Relaxed structures from a DFT study of SiH2F adsorbed on Ni/Si-terminated NiSi(111)

They can include metastable forms and reference structures, such as a clean host or a free molecule. Learned potentials proposed many of the starting structures, and made any amorphous part.

A slab (FH2Ni42Si49), relaxed in rev-vdW-DF2 with the first 51 atoms held:
94
Lattice="12.2077 0 0 -3.6401 9.4845 0 0 0 25" pbc="T T F"
Si 10.925 0.632 6
Si 5.643 3.794 6
Si 0.36 6.955 6
Ni 10.224 2.833 6.214
Ni 4.942 5.995 6.214
Ni -0.341 9.156 6.214
Si 5.426 0.475 6.349
Si 0.144 3.637 6.349
Si 7.069 6.798 6.349
Si 1.746 1.488 6.425
Si 8.671 4.65 6.425
Si 3.389 7.811 6.425
Ni 3.874 2.291 6.56
Ni -1.409 5.453 6.56
Ni 5.516 8.614 6.56
Si 8.455 1.331 6.774
Si 3.172 4.492 6.774
Si -2.11 7.654 6.774
Ni 6.365 2.25 7.511
Ni 1.083 5.412 7.511
Ni 8.008 8.573 7.511
Ni -0.119 1.743 7.78
Ni 6.806 4.905 7.78
Ni 1.523 8.066 7.78
Si 9.998 2.662 8.517
Si 4.716 5.824 8.517
Si -0.567 8.985 8.517
Ni 2.372 1.702 8.731
Ni 9.297 4.863 8.731
Ni 4.015 8.025 8.731
Si 6.102 0.357 8.942
Si 4.499 2.505 8.866
Si 0.82 3.518 8.942
Si -0.783 5.667 8.866
Si 7.745 6.68 8.942
Si 6.142 8.828 8.866
Ni 8.229 1.16 9.077
Ni 2.947 4.321 9.077
Ni -2.336 7.483 9.077
Si 0.603 0.2 9.291
Si 7.528 3.361 9.291
Si 2.246 6.522 9.291
Ni 10.721 1.119 10.028
Ni 5.438 4.28 10.028
Ni 0.156 7.441 10.028
Ni 4.236 0.612 10.296
Ni -1.046 3.773 10.296
Ni 5.879 6.934 10.296
Si 2.147 1.531 11.033
Si 9.072 4.692 11.033
Si 3.789 7.854 11.033
Ni 6.723 0.562 11.223
Ni 8.368 6.877 11.229
Ni 1.42 3.715 11.25
Si 8.858 1.366 11.403
Si 3.569 4.504 11.415
Si -1.699 7.685 11.403
Si 5.162 2.37 11.501
Si -0.118 5.544 11.456
Si 6.805 8.691 11.463
Ni -3.261 9.474 11.547
Ni 7.306 3.173 11.582
Ni 2.02 6.332 11.578
Si 6.6 5.386 11.798
Si 1.328 8.554 11.793
Si -0.332 2.211 11.86
Ni 4.484 6.302 12.538
Ni -0.791 9.476 12.531
Ni 9.76 3.148 12.605
Ni -2.018 5.834 12.824
Ni 4.919 8.929 12.838
Ni 3.263 2.63 12.87
Si 6.552 0.318 13.625
Si 1.233 3.507 13.623
Si 8.178 6.617 13.632
Ni 5.71 2.545 13.727
Ni 0.44 5.731 13.676
Ni 7.361 8.842 13.679
Si 0.929 0.031 13.893
Si 2.581 6.392 13.939
Si 9.461 1.215 13.959
Si 7.837 3.249 13.959
Si 4.196 4.421 14.037
Ni 6.402 5.05 13.992
Si -1.057 7.597 14.032
Ni 1.149 8.212 13.988
Si 4.187 0.926 14.244
Ni -0.516 1.894 14.15
Si -1.186 4.249 14.233
Si 5.821 7.249 14.244
H -0.403 1.732 15.819
Si -0.986 3.158 16.243
F 9.895 2.805 17.094
H 0.063 3.641 17.181

A slab (FH2Ni42Si49), relaxed in rev-vdW-DF2 with the first 51 atoms held:
94
Lattice="12.2077 0 0 -3.6401 9.4845 0 0 0 25" pbc="T T F"
Si 10.925 0.632 6
Si 5.643 3.794 6
Si 0.36 6.955 6
Ni 10.224 2.833 6.214
Ni 4.942 5.995 6.214
Ni -0.341 9.156 6.214
Si 5.426 0.475 6.349
Si 0.144 3.637 6.349
Si 7.069 6.798 6.349
Si 1.746 1.488 6.425
Si 8.671 4.65 6.425
Si 3.389 7.811 6.425
Ni 3.874 2.291 6.56
Ni -1.409 5.453 6.56
Ni 5.516 8.614 6.56
Si 8.455 1.331 6.774
Si 3.172 4.492 6.774
Si -2.11 7.654 6.774
Ni 6.365 2.25 7.511
Ni 1.083 5.412 7.511
Ni 8.008 8.573 7.511
Ni -0.119 1.743 7.78
Ni 6.806 4.905 7.78
Ni 1.523 8.066 7.78
Si 9.998 2.662 8.517
Si 4.716 5.824 8.517
Si -0.567 8.985 8.517
Ni 2.372 1.702 8.731
Ni 9.297 4.863 8.731
Ni 4.015 8.025 8.731
Si 6.102 0.357 8.942
Si 4.499 2.505 8.866
Si 0.82 3.518 8.942
Si -0.783 5.667 8.866
Si 7.745 6.68 8.942
Si 6.142 8.828 8.866
Ni 8.229 1.16 9.077
Ni 2.947 4.321 9.077
Ni -2.336 7.483 9.077
Si 0.603 0.2 9.291
Si 7.528 3.361 9.291
Si 2.246 6.522 9.291
Ni 10.721 1.119 10.028
Ni 5.438 4.28 10.028
Ni 0.156 7.441 10.028
Ni 4.236 0.612 10.296
Ni -1.046 3.773 10.296
Ni 5.879 6.934 10.296
Si 2.147 1.531 11.033
Si 9.072 4.692 11.033
Si 3.789 7.854 11.033
Ni 1.438 3.717 11.233
Ni 8.364 6.881 11.228
Ni 6.708 0.562 11.256
Si 8.855 1.339 11.418
Si 3.575 4.515 11.409
Si -1.704 7.67 11.427
Si 5.167 2.378 11.464
Si -0.115 5.529 11.483
Si 6.808 8.69 11.5
Ni 0.383 0.007 11.576
Ni 7.304 3.167 11.577
Ni 2.02 6.333 11.577
Si -0.322 2.223 11.799
Si 6.61 5.389 11.793
Si 1.322 8.543 11.771
Ni 9.763 3.135 12.543
Ni 4.487 6.302 12.542
Ni -0.803 9.46 12.58
Ni 3.284 2.625 12.824
Ni -1.999 5.771 12.857
Ni 4.912 8.944 12.869
Si 1.278 3.432 13.642
Si 8.2 6.619 13.636
Si 6.508 0.292 13.658
Ni 5.716 2.528 13.682
Ni 0.452 5.67 13.704
Ni 7.365 8.853 13.724
Si 0.931 0.075 13.94
Si 7.848 3.196 13.935
Si 2.586 6.347 13.937
Ni 1.147 8.16 13.946
Si 9.489 1.242 14.034
Ni -0.515 1.871 13.993
Si 4.222 4.387 14.021
Ni 6.429 5.028 13.983
Si -1.06 7.547 14.021
Si -1.08 4.073 14.228
Si 5.842 7.233 14.235
Si 4.143 0.943 14.267
Si 3.604 1.065 16.552
H 2.503 0.127 16.929
F 3.09 2.569 16.885
H 4.81 0.806 17.392

A slab (FH2Ni42Si49), relaxed in rev-vdW-DF2 with the first 51 atoms held:
94
Lattice="12.2077 0 0 -3.6401 9.4845 0 0 0 25" pbc="T T F"
Si 10.925 0.632 6
Si 5.643 3.794 6
Si 0.36 6.955 6
Ni 10.224 2.833 6.214
Ni 4.942 5.995 6.214
Ni -0.341 9.156 6.214
Si 5.426 0.475 6.349
Si 0.144 3.637 6.349
Si 7.069 6.798 6.349
Si 1.746 1.488 6.425
Si 8.671 4.65 6.425
Si 3.389 7.811 6.425
Ni 3.874 2.291 6.56
Ni -1.409 5.453 6.56
Ni 5.516 8.614 6.56
Si 8.455 1.331 6.774
Si 3.172 4.492 6.774
Si -2.11 7.654 6.774
Ni 6.365 2.25 7.511
Ni 1.083 5.412 7.511
Ni 8.008 8.573 7.511
Ni -0.119 1.743 7.78
Ni 6.806 4.905 7.78
Ni 1.523 8.066 7.78
Si 9.998 2.662 8.517
Si 4.716 5.824 8.517
Si -0.567 8.985 8.517
Ni 2.372 1.702 8.731
Ni 9.297 4.863 8.731
Ni 4.015 8.025 8.731
Si 6.102 0.357 8.942
Si 4.499 2.505 8.866
Si 0.82 3.518 8.942
Si -0.783 5.667 8.866
Si 7.745 6.68 8.942
Si 6.142 8.828 8.866
Ni 8.229 1.16 9.077
Ni 2.947 4.321 9.077
Ni -2.336 7.483 9.077
Si 0.603 0.2 9.291
Si 7.528 3.361 9.291
Si 2.246 6.522 9.291
Ni 10.721 1.119 10.028
Ni 5.438 4.28 10.028
Ni 0.156 7.441 10.028
Ni 4.236 0.612 10.296
Ni -1.046 3.773 10.296
Ni 5.879 6.934 10.296
Si 2.147 1.531 11.033
Si 9.072 4.692 11.033
Si 3.789 7.854 11.033
Ni 6.722 0.559 11.229
Ni 8.363 6.878 11.235
Ni 1.426 3.724 11.255
Si 8.862 1.347 11.427
Si 3.573 4.501 11.418
Si -1.708 7.675 11.411
Si 5.166 2.368 11.498
Si -0.115 5.539 11.465
Si 6.81 8.691 11.481
Ni 0.378 0.009 11.575
Ni 7.308 3.167 11.575
Ni 2.021 6.327 11.576
Si -0.32 2.219 11.769
Si 6.603 5.384 11.798
Si 1.328 8.549 11.791
Ni 4.48 6.297 12.543
Ni -0.794 9.463 12.541
Ni 9.762 3.138 12.581
Ni -1.998 5.786 12.827
Ni 3.271 2.621 12.869
Ni 4.927 8.933 12.857
Si 6.559 0.293 13.636
Si 8.203 6.59 13.644
Ni 5.725 2.529 13.721
Si 1.226 3.452 13.657
Ni 0.434 5.689 13.684
Ni 7.379 8.829 13.701
Si 0.945 0.025 13.935
Ni -0.494 1.836 13.943
Si 7.858 3.241 13.939
Si 2.565 6.359 13.934
Si 9.507 1.224 14.021
Si 4.206 4.403 14.034
Ni 6.409 5.032 13.992
Si -1.059 7.551 14.021
Ni 1.147 8.19 13.982
Si 4.202 0.911 14.232
Si 5.846 7.235 14.225
Si -1.137 4.102 14.268
Si 10.526 4.205 16.553
H 9.437 3.253 16.926
F 9.991 5.702 16.89
H -0.477 3.962 17.4

A slab (FH2Ni42Si49), relaxed in rev-vdW-DF2 with the first 51 atoms held:
94
Lattice="12.2077 0 0 -3.6401 9.4845 0 0 0 25" pbc="T T F"
Si 10.925 0.632 6
Si 5.643 3.794 6
Si 0.36 6.955 6
Ni 10.224 2.833 6.214
Ni 4.942 5.995 6.214
Ni -0.341 9.156 6.214
Si 5.426 0.475 6.349
Si 0.144 3.637 6.349
Si 7.069 6.798 6.349
Si 1.746 1.488 6.425
Si 8.671 4.65 6.425
Si 3.389 7.811 6.425
Ni 3.874 2.291 6.56
Ni -1.409 5.453 6.56
Ni 5.516 8.614 6.56
Si 8.455 1.331 6.774
Si 3.172 4.492 6.774
Si -2.11 7.654 6.774
Ni 6.365 2.25 7.511
Ni 1.083 5.412 7.511
Ni 8.008 8.573 7.511
Ni -0.119 1.743 7.78
Ni 6.806 4.905 7.78
Ni 1.523 8.066 7.78
Si 9.998 2.662 8.517
Si 4.716 5.824 8.517
Si -0.567 8.985 8.517
Ni 2.372 1.702 8.731
Ni 9.297 4.863 8.731
Ni 4.015 8.025 8.731
Si 6.102 0.357 8.942
Si 4.499 2.505 8.866
Si 0.82 3.518 8.942
Si -0.783 5.667 8.866
Si 7.745 6.68 8.942
Si 6.142 8.828 8.866
Ni 8.229 1.16 9.077
Ni 2.947 4.321 9.077
Ni -2.336 7.483 9.077
Si 0.603 0.2 9.291
Si 7.528 3.361 9.291
Si 2.246 6.522 9.291
Ni 10.721 1.119 10.028
Ni 5.438 4.28 10.028
Ni 0.156 7.441 10.028
Ni 4.236 0.612 10.296
Ni -1.046 3.773 10.296
Ni 5.879 6.934 10.296
Si 2.147 1.531 11.033
Si 9.072 4.692 11.033
Si 3.789 7.854 11.033
Ni 6.722 0.559 11.228
Ni 8.364 6.878 11.23
Ni 1.426 3.723 11.255
Si 8.862 1.349 11.425
Si 3.572 4.501 11.417
Si -1.708 7.677 11.408
Si 5.167 2.368 11.5
Si -0.115 5.539 11.464
Si 6.811 8.69 11.484
Ni 0.378 0.01 11.576
Ni 7.309 3.169 11.579
Ni 2.02 6.329 11.579
Si -0.322 2.22 11.769
Si 6.603 5.385 11.799
Si 1.327 8.551 11.792
Ni 4.48 6.296 12.543
Ni -0.796 9.463 12.544
Ni 9.759 3.139 12.59
Ni -1.998 5.788 12.82
Ni 3.269 2.621 12.868
Ni 4.925 8.93 12.855
Si 6.559 0.299 13.635
Si 8.201 6.594 13.635
Ni 5.72 2.531 13.726
Si 1.225 3.451 13.655
Ni 0.434 5.691 13.686
Ni 7.375 8.833 13.707
Si 0.941 0.028 13.937
Ni -0.498 1.838 13.942
Si 7.852 3.233 13.949
Si 2.567 6.358 13.936
Si 9.5 1.22 14.015
Si 4.205 4.404 14.034
Ni 6.41 5.033 13.992
Si -1.059 7.55 14.017
Ni 1.149 8.19 13.983
Si 4.199 0.911 14.237
Si 5.844 7.234 14.23
Si -1.138 4.109 14.268
Si -1.606 4.333 16.562
H 10.017 5.687 16.817
F 9.515 3.236 17.061
H -0.369 4.142 17.375

A slab (FH2Ni42Si49), relaxed in rev-vdW-DF2 with the first 51 atoms held:
94
Lattice="12.2077 0 0 -3.6401 9.4845 0 0 0 25" pbc="T T F"
Si 10.925 0.632 6
Si 5.643 3.794 6
Si 0.36 6.955 6
Ni 10.224 2.833 6.214
Ni 4.942 5.995 6.214
Ni -0.341 9.156 6.214
Si 5.426 0.475 6.349
Si 0.144 3.637 6.349
Si 7.069 6.798 6.349
Si 1.746 1.488 6.425
Si 8.671 4.65 6.425
Si 3.389 7.811 6.425
Ni 3.874 2.291 6.56
Ni -1.409 5.453 6.56
Ni 5.516 8.614 6.56
Si 8.455 1.331 6.774
Si 3.172 4.492 6.774
Si -2.11 7.654 6.774
Ni 6.365 2.25 7.511
Ni 1.083 5.412 7.511
Ni 8.008 8.573 7.511
Ni -0.119 1.743 7.78
Ni 6.806 4.905 7.78
Ni 1.523 8.066 7.78
Si 9.998 2.662 8.517
Si 4.716 5.824 8.517
Si -0.567 8.985 8.517
Ni 2.372 1.702 8.731
Ni 9.297 4.863 8.731
Ni 4.015 8.025 8.731
Si 6.102 0.357 8.942
Si 4.499 2.505 8.866
Si 0.82 3.518 8.942
Si -0.783 5.667 8.866
Si 7.745 6.68 8.942
Si 6.142 8.828 8.866
Ni 8.229 1.16 9.077
Ni 2.947 4.321 9.077
Ni -2.336 7.483 9.077
Si 0.603 0.2 9.291
Si 7.528 3.361 9.291
Si 2.246 6.522 9.291
Ni 10.721 1.119 10.028
Ni 5.438 4.28 10.028
Ni 0.156 7.441 10.028
Ni 4.236 0.612 10.296
Ni -1.046 3.773 10.296
Ni 5.879 6.934 10.296
Si 2.147 1.531 11.033
Si 9.072 4.692 11.033
Si 3.789 7.854 11.033
Ni 1.438 3.717 11.233
Ni 8.364 6.881 11.229
Ni 6.708 0.562 11.256
Si 8.855 1.339 11.418
Si 3.574 4.515 11.409
Si -1.704 7.67 11.427
Si 5.167 2.378 11.464
Si -0.116 5.529 11.483
Si 6.808 8.69 11.5
Ni 0.383 0.007 11.576
Ni 7.304 3.166 11.576
Ni 2.02 6.333 11.576
Si -0.322 2.223 11.799
Si 6.609 5.388 11.793
Si 1.322 8.542 11.771
Ni 9.763 3.136 12.543
Ni 4.487 6.302 12.542
Ni -0.803 9.46 12.579
Ni 3.284 2.626 12.825
Ni -1.999 5.772 12.858
Ni 4.912 8.944 12.869
Si 1.278 3.431 13.642
Si 8.2 6.618 13.636
Si 6.508 0.291 13.659
Ni 5.716 2.528 13.682
Ni 0.452 5.67 13.703
Ni 7.366 8.853 13.724
Si 0.931 0.077 13.94
Si 7.848 3.198 13.934
Si 2.585 6.349 13.936
Ni 1.146 8.161 13.946
Si 9.488 1.242 14.034
Ni -0.516 1.872 13.992
Si 4.221 4.388 14.022
Ni 6.428 5.028 13.984
Si -1.061 7.549 14.022
Si -1.08 4.074 14.227
Si 5.842 7.234 14.234
Si 4.142 0.944 14.266
Si 3.609 1.064 16.552
H 2.503 0.132 16.928
F 3.103 2.571 16.887
H 4.813 0.799 17.394
